Relaxed structures: I4/mmm Mn2Au(110) on P63/mmc Ru(0001)

1 cell of Mn2Au(110) on 3 of Ru(0001), with [1-11] along [1-100]; the film is strained by +0.0% and −4.2% in the plane and +2.3% along its normal. The learned potential PET-MAD placed the film on the substrate, for up to three pairs of terminations. DFT then relaxed up to 6 Å on each side of the interface, with the rest of the substrate held and the rest of the film rigid, and the same atoms of each slab alone.

The interface (5 Au, 10 Mn and 18 Ru atoms), relaxed in r2SCAN+rVV10:
33
Lattice="0 4.6751 0 -4.0487 -2.3375 0 0 0 35.84" pbc="T T F"
Ru -4.048 -0.78 6.781
Ru -2.698 1.557 6.781
Ru -1.349 3.895 6.781
Ru -2.699 -1.558 8.833
Ru -1.349 0.78 8.833
Ru 0 3.117 8.833
Ru -2.7 1.557 10.985
Ru -0.001 1.557 10.985
Ru -1.35 3.895 10.985
Ru -2.702 -1.558 13.127
Ru -1.355 0.78 13.123
Ru -0.004 3.119 13.123
Ru -1.354 -0.779 15.249
Ru -2.702 1.561 15.249
Ru -0.007 1.562 15.226
Ru -4.042 0.773 17.319
Ru -1.341 0.776 17.319
Ru -2.698 3.116 17.316
Mn -1.374 -0.754 19.519
Mn -2.732 1.568 19.519
Au -0.023 1.572 19.632
Mn -3.386 0.411 21.941
Mn -0.699 0.391 21.941
Au -2.04 2.737 21.893
Mn -1.368 -0.748 24.289
Mn -2.734 1.561 24.289
Au -0.027 1.575 24.289
Mn -3.393 0.42 26.681
Mn -0.71 0.392 26.681
Au -2.051 2.744 26.681
Mn -1.368 -0.748 29.073
Mn -2.734 1.561 29.073
Au -0.027 1.575 29.073

The strained slab of I4/mmm Mn2Au(110) alone (5 Au and 10 Mn atoms), relaxed in r2SCAN+rVV10:
15
Lattice="0 4.6751 0 -4.0487 -2.3375 0 0 0 23.04" pbc="T T F"
Mn -1.381 -0.747 6.763
Mn -2.74 1.574 6.763
Au -0.036 1.582 6.794
Mn -3.406 0.421 9.143
Mn -0.716 0.406 9.143
Au -2.061 2.751 9.143
Mn -1.378 -0.741 11.52
Mn -2.744 1.568 11.52
Au -0.037 1.582 11.52
Mn -3.403 0.428 13.912
Mn -0.72 0.4 13.912
Au -2.061 2.751 13.912
Mn -1.378 -0.741 16.304
Mn -2.744 1.568 16.304
Au -0.037 1.582 16.304
